Relaxed point defects in NiGeO3 (R-3)

Each is one defect in a periodic cell, named by the atoms that it adds and removes. Nearby atoms may have rearranged, and its site needn't be the most stable one. Unless it was free, the lattice is the bulk crystal's, which may come from another functional.

One O vacancy (Ge28Ni28O83), relaxed in r2SCAN+U:
139
Lattice="7.3933 -1.4228 9.1591 -4.9288 -5.6913 9.1591 0 0 -27.4774" pbc="T T T"
O -0.612 -1.3 -24.143
Ni -0.002 -0.009 -22.597
O -1.628 -2.669 -21.68
O 0.97 -1.507 -21.685
Ge 0 -2.851 -20.794
Ge 2.466 -1.424 -20.428
O 1.5 -2.75 -19.567
O -0.821 -1.588 -19.573
O 4.099 -1.595 -19.562
Ni 0 -0.005 -18.616
Ni -2.457 -4.266 -18.521
Ni -0.015 -2.845 -18.012
O -1.778 -2.947 -17.114
O 3.13 -2.924 -17.091
O 0.83 -1.251 -17.091
O 5.687 -1.262 -17.119
Ge 7.29 -1.42 -16.322
Ge 2.453 -1.426 -16.217
Ge -2.586 -4.542 -15.561
O -0.782 -4.453 -14.951
O 1.806 -2.77 -14.974
O -0.96 -1.347 -14.974
O 3.965 -1.328 -14.972
Ni 0.008 -2.848 -14.044
Ni 4.937 -2.838 -14.038
Ni 0.025 -5.688 -13.45
Ni 2.464 -1.425 -13.44
O -1.792 -5.769 -12.52
O 0.842 -4.097 -12.501
O -1.494 -2.941 -12.508
O 3.438 -2.94 -12.507
O 0.673 -1.501 -12.506
O 5.599 -1.5 -12.523
Ge -2.46 -4.266 -11.638
Ge 2.474 -4.271 -11.629
Ge 4.93 -2.856 -11.261
Ge 0.008 -2.845 -11.268
O -3.13 -5.612 -10.402
O 1.793 -5.617 -10.389
O -0.966 -4.175 -10.396
O 3.967 -4.184 -10.391
O 1.639 -3.018 -10.389
O -0.664 -1.346 -10.394
O 4.267 -1.347 -10.398
Ni -0.014 -5.687 -9.472
Ni 2.472 -1.428 -9.456
Ni -2.468 -4.263 -8.863
Ni 2.463 -4.279 -8.857
O -1.514 -5.774 -7.92
O 3.387 -5.818 -7.917
O 0.662 -4.354 -7.92
O -1.628 -2.673 -7.927
O 3.297 -2.692 -7.925
O 0.98 -1.513 -7.928
O 5.897 -1.53 -7.925
Ge 4.951 -2.943 -7.081
Ge 0.009 -2.833 -7.058
Ge -0.032 -5.673 -6.679
Ge 2.497 -1.436 -6.683
Ge 7.376 -1.431 -6.688
O -3.301 -5.866 -5.814
O 1.652 -5.887 -5.837
O -0.67 -4.182 -5.803
O 4.266 -4.225 -5.798
O 1.502 -2.755 -5.815
O -0.823 -1.591 -5.814
O 4.116 -1.618 -5.816
Ni -2.472 -4.271 -4.879
Ni 2.471 -4.268 -4.888
Ni 4.93 -2.854 -4.299
Ni 0.005 -2.844 -4.28
O 3.298 -5.536 -3.365
O 0.968 -4.367 -3.355
O -1.794 -2.926 -3.351
O 5.759 -1.254 -3.351
O -1.635 -5.522 -3.348
O 3.133 -2.931 -3.348
O 0.835 -1.252 -3.347
Ge 0.001 -5.695 -2.479
Ge 2.469 -1.422 -2.476
Ge 7.392 -1.423 -2.479
Ge -2.464 -4.272 -2.107
Ge 2.463 -4.268 -2.112
O -3.427 -5.6 -1.235
O 1.502 -5.602 -1.242
O -0.828 -4.442 -1.235
O 4.099 -4.443 -1.244
O 1.796 -2.77 -1.235
O -0.965 -1.335 -1.234
O 3.968 -1.337 -1.238
Ni 0.004 -2.852 -0.309
Ni 4.936 -2.847 -0.302
Ni -4.922 -5.691 0.3
Ni 0.012 -5.702 0.304
Ni 2.482 -1.424 0.291
O -1.778 -5.772 1.233
O 3.134 -5.772 1.228
O 0.842 -4.089 1.233
O -1.485 -2.928 1.236
O 3.44 -2.942 1.227
O 0.681 -1.485 1.239
O 5.603 -1.5 1.235
Ge -2.451 -4.272 2.103
Ge 2.481 -4.271 2.1
Ge 0.022 -2.847 2.472
Ge 4.935 -2.837 2.474
O -3.113 -5.615 3.343
O 1.797 -5.604 3.342
O -0.949 -4.164 3.347
O 3.968 -4.174 3.343
O 1.653 -2.984 3.343
O 4.26 -1.344 3.353
Ni -4.912 -5.692 4.277
Ni 0.002 -5.704 4.274
Ni 2.467 -1.375 4.281
Ni -2.458 -4.269 4.879
Ni 2.466 -4.261 4.874
O -1.494 -5.788 5.806
O 3.43 -5.782 5.81
O 0.672 -4.346 5.806
O 3.294 -2.665 5.798
O 5.905 -1.516 5.812
Ge 4.934 -2.843 6.669
Ge -4.917 -5.692 7.059
Ge -0.001 -5.689 7.053
O -3.285 -5.862 7.93
O 1.636 -5.865 7.923
O -0.671 -4.193 7.922
O 4.254 -4.189 7.914
Ni 2.455 -4.269 8.854
Ni 4.905 -2.871 9.43
O -1.647 -5.554 10.421
O 3.31 -5.518 10.386
O 0.976 -4.362 10.384
Ge -0.004 -5.676 11.254
Ge 2.474 -4.274 11.63
O 1.521 -5.608 12.495
O 4.116 -4.434 12.5
O 3.14 -5.772 14.973
